Relaxed point defects in Ag2HgSnS4 (Pmn21)

Each is one defect in a periodic cell, named by the atoms that it adds and removes. Nearby atoms may have rearranged, and its site needn't be the most stable one. Unless it was free, the lattice is the bulk crystal's, which may come from another functional.

One interstitial H atom (Ag12HHg6S24Sn6, charge +1), loosely relaxed in HSE06:
49
Lattice="0 7.174 -6.7723 8.0028 0 -6.7723 -8.0028 -7.174 -6.7723" pbc="T T T"
Ag -1.937 -1.263 -17.023
S -1.985 1.15 -16.132
S 1.942 1.122 -16.1
S -0.02 -2.572 -16.027
Ag -2.014 1.199 -13.631
Ag 1.997 1.192 -13.581
Hg -0.14 -2.599 -13.467
Sn -4.026 -2.377 -13.476
Sn 3.945 4.774 -13.492
S 2.026 -1.258 -12.805
S 5.897 5.946 -12.76
S -5.979 -1.227 -12.693
S -2.083 -1.179 -12.698
S 3.925 2.557 -12.627
S 0.024 -4.932 -12.545
S -0.023 2.297 -12.474
Ag 2.528 -0.628 -10.503
Sn -0.014 -4.983 -10.163
Ag -6.002 -1.328 -10.173
Ag -1.88 -1.143 -10.19
Hg -4.008 2.454 -10.172
Ag 1.888 5.909 -10.16
Hg -4.073 -4.661 -10.123
Sn -0.038 2.413 -10.073
Hg 4.044 2.654 -10.058
S -6.094 -5.993 -9.36
H 1.185 -2.413 -9.373
S 6.013 1.179 -9.363
S -1.96 1.213 -9.283
S -0.136 4.673 -9.298
S -0.119 -2.732 -9.16
S -3.901 -2.332 -9.155
S 1.935 1.355 -9.211
S 3.73 -2.393 -9.128
S 3.986 4.964 -9.101
Ag -5.952 -6.03 -6.861
Ag 5.983 1.158 -6.859
Sn -4.022 -2.443 -6.763
Ag -2.132 1.216 -6.763
Ag 2.04 1.32 -6.681
Hg -0.015 4.613 -6.73
Hg -0.013 -2.458 -6.309
S -3.995 -4.677 -5.934
S -2.154 -1.189 -5.91
S 2.054 -1.125 -5.928
S 4.082 2.558 -5.898
S -0.071 2.301 -5.73
Ag -2.232 -1.285 -3.372
Sn -0.041 2.373 -3.333

One interstitial H atom (Ag12HHg6S24Sn6, atomic moments summing to 0.6 μB), loosely relaxed in HSE06:
49
Lattice="0 7.174 -6.7723 8.0028 0 -6.7723 -8.0028 -7.174 -6.7723" pbc="T T T"
Ag -1.942 -1.26 -17
S -2.006 1.147 -16.115
S 1.943 1.117 -16.09
S -0.007 -2.568 -16.037
Ag -2.018 1.201 -13.617
Ag 2.003 1.193 -13.581
Hg -0.123 -2.592 -13.479
Sn -4.019 -2.375 -13.479
Sn 3.961 4.788 -13.485
S 2.023 -1.253 -12.796
S -5.974 -1.227 -12.694
S -2.076 -1.178 -12.688
S 5.917 5.965 -12.736
S 0.024 -4.928 -12.551
S 3.923 2.556 -12.627
S -0.018 2.29 -12.479
Ag 2.55 -0.622 -10.494
Sn -0.024 -5.004 -10.164
Ag -6.002 -1.317 -10.18
Ag -1.878 -1.153 -10.187
Hg -4.016 2.458 -10.174
Ag 1.884 5.91 -10.157
Hg -4.083 -4.661 -10.125
Sn -0.051 2.414 -10.075
Hg 4.033 2.639 -10.07
S -6.103 -6 -9.357
H 1.196 -2.397 -9.387
S 6.004 1.166 -9.357
S -1.966 1.2 -9.283
S -0.14 4.678 -9.299
S -0.099 -2.733 -9.153
S -3.898 -2.326 -9.161
S 1.92 1.356 -9.204
S 3.731 -2.391 -9.132
S 3.984 4.952 -9.108
Ag -5.952 -6.031 -6.856
Ag 5.986 1.166 -6.857
Sn -4.02 -2.431 -6.765
Ag -2.135 1.22 -6.768
Ag 2.039 1.3 -6.682
Hg -0.022 4.617 -6.731
Hg -0.013 -2.465 -6.346
S -4.001 -4.67 -5.939
S -2.147 -1.184 -5.909
S 2.056 -1.13 -5.915
S 4.075 2.553 -5.901
S -0.071 2.295 -5.742
Ag -2.234 -1.284 -3.377
Sn -0.051 2.367 -3.337

One interstitial H atom (Ag12HHg6S24Sn6, charge -1), loosely relaxed in HSE06:
49
Lattice="0 7.174 -6.7723 8.0028 0 -6.7723 -8.0028 -7.174 -6.7723" pbc="T T T"
Ag -1.963 -1.267 -16.816
S 1.958 1.207 -16.067
S 0.019 -2.576 -15.985
S -1.923 1.183 -16.042
Sn 3.934 4.679 -13.701
Ag -2.047 1.129 -13.518
Ag 2.082 1.322 -13.534
Hg -0.038 -2.556 -13.408
Sn -4.071 -2.421 -13.387
S 2.031 -1.178 -12.878
S -6.009 -1.202 -12.67
S -2.11 -1.247 -12.626
S -0.071 -4.885 -12.459
S 5.793 5.973 -12.526
S -0.048 2.271 -12.434
S 3.975 2.515 -12.438
Ag 1.832 -1.179 -10.303
Ag -6.047 -1.215 -10.16
Hg -4.057 2.509 -10.2
Sn -0.002 -4.799 -10.065
Hg -4.026 -4.737 -10.056
Ag -1.853 -1.219 -10.091
Sn -0.055 2.351 -10.033
Hg 3.928 2.478 -9.968
Ag 1.872 5.816 -10.025
S 4.13 -2.19 -9.93
S -6.093 -6.027 -9.308
S -2.028 1.195 -9.302
S 0.054 -2.589 -9.198
S -3.985 -2.343 -9.225
S 1.847 1.127 -9.223
S 6.084 1.179 -9.228
S -0.09 4.543 -9.113
S 3.983 4.829 -8.998
Ag -6.09 -5.995 -6.798
Sn -4.026 -2.415 -6.835
Ag -2.155 1.307 -6.769
Ag 1.955 1.069 -6.706
Ag 5.891 1.105 -6.711
Hg 0.128 -2.53 -6.566
Hg -0.221 4.707 -6.468
S -2.047 -1.196 -6.164
S -4.054 -4.667 -6.048
S 3.934 2.5 -5.848
S 2.07 -1.245 -5.732
S -0.03 2.309 -5.679
H -3.685 -2.019 -4.478
Ag -1.498 -1.01 -3.63
Sn -0.02 2.371 -3.288
